Crystal record: RbCa2O6At (R-3)

This crystal was built from RbSr2O6At (R-3; itself a constructed crystal) by replacing Sr by Ca.

Structure relaxed by r2SCAN in our DFT code. Relaxed separately: the hybrid HSE06 (VASP) and PBEsol (our DFT code).

Computing times, on virtual CPUs of a shared Intel Xeon server
Method | k-points | One run
r2SCAN (our DFT code) | 5×5×5 | 1.9 min on 1 CPU
PBEsol (our DFT code) | 5×5×5 | 87 s on 1 CPU
r2SCAN+D3(BJ)-ATM (our DFT code) | 5×5×5 | 54 s on 1 CPU
HISS+SOC (our DFT code) | 3×3×3 | 2.4 min on 8 CPUs
HSE06 (VASP) | 3×3×3 | not given
One run is the wall time to compute the 10-atom cell from scratch, at fixed geometry with those k-points, plus any analysis of its bands, orbitals and charges, which differs between methods. Semilocal runs correct the energies, forces and stresses of HISS+SOC (our DFT code) and HSE06 (VASP) for a coarse k-mesh, and a single run's time leaves them out.

Spin-orbit coupling splits the 6p bands of At by 2 eV or more, so the gaps, masses and densities of states of a method without it are rough. The HSE06 k-mesh is coarse, which can put its gap about 0.05 eV off.

The crystal is trigonal (R-3). Its primitive cell in JSON:
{"lattice_angstrom": [[3.1036, 1.7919, 5.0352], [-3.1036, 1.7919, 5.0352], [0.0, -3.5837, 5.0352]], "species": ["O", "O", "O", "O", "O", "O", "Rb", "Ca", "Ca", "At"], "fractional": [[0.463, 0.6485, 0.1461], [0.537, 0.3515, 0.8539], [0.1461, 0.463, 0.6485], [0.8539, 0.537, 0.3515], [0.6485, 0.1461, 0.463], [0.3515, 0.8539, 0.537], [0.0, 0.0, 0.0], [0.2892, 0.2892, 0.2892], [0.7108, 0.7108, 0.7108], [0.5, 0.5, 0.5]]}

Property | r2SCAN | HSE06 | PBEsol
Band gap (eV) | 1.75 | 3.06 | 1.19
Formation energy (eV/atom) | −1.781 | −1.670 | −1.698
Volume per atom (Å³) | 16.80 | 16.75 | 16.64
Mean static permittivity | 9.1 | n/a | 9.8
Bulk modulus (GPa) | n/a | n/a | 61
Harmonic-mean electron mass (m_e) | 0.757 | 0.688 | 0.697

In r2SCAN the gap is indirect; the valence edge is mainly O p; the conduction edge is mainly O p. The hybrid HISS+SOC in our DFT code disagrees on the band gap, giving 4.08 eV.

At 0 K, r2SCAN finds no imaginary vibration at the zone centre.